Relaxed surfaces of AsSb3O6 (P-1)

Miller indices refer to the conventional cell with roughly a = 5.5 Å, b = 13.6 Å, c = 4.5 Å, alpha = 90.3°, beta = 94.1°, gamma = 90.3°. A slab's termination, or an adsorbate's site, needn't be the most stable one. Unless it was free, the lattice is the bulk crystal's, which may come from another functional.

A (010) slab (2 As, 12 O and 6 Sb atoms), relaxed in r2SCAN+rVV10:
20
Lattice="4.4568 0 0 -0.3669 5.4899 0 0 0 25.2119" pbc="T T F"
Sb 1.568 1.295 7.132
O 3.487 1.849 7.342
O 1.25 3.12 7.805
Sb 3.786 3.719 7.99
O 1.448 0.337 8.832
O 3.612 3.151 9.873
Sb 1.67 0.937 10.7
O 3.568 0.241 10.77
As 3.634 4.099 11.383
O 0.889 4.593 11.416
O 2.371 0.929 13.796
As 4.083 1.423 13.829
O -0.308 5.281 14.441
Sb 1.59 4.586 14.512
O 4.105 2.372 15.339
O 1.812 5.185 16.38
Sb 3.931 1.803 17.221
O 2.01 2.402 17.407
O -0.227 3.673 17.87
Sb 1.693 4.227 18.08

A (010) slab (2 As, 12 O and 6 Sb atoms), relaxed in r2SCAN+rVV10:
20
Lattice="4.4568 0 0 -0.3669 5.4899 0 0 0 25.49" pbc="T T F"
As 0 1.46 7.148
O 2.743 0.995 7.216
O 0.074 5.303 7.731
Sb 1.976 4.625 7.825
O 0.106 2.395 8.669
O 2.196 5.122 9.707
Sb -0.08 1.752 10.533
O 2.452 2.346 10.73
O 0.22 3.593 11.267
Sb 2.141 4.168 11.412
Sb 1.534 1.339 14.078
O 3.455 1.913 14.223
O 1.223 3.16 14.76
Sb 3.755 3.754 14.957
O 1.479 0.384 15.783
O 3.569 3.111 16.821
Sb 1.699 0.881 17.665
O 3.601 0.203 17.759
As 3.675 4.047 18.341
O 0.932 4.511 18.274
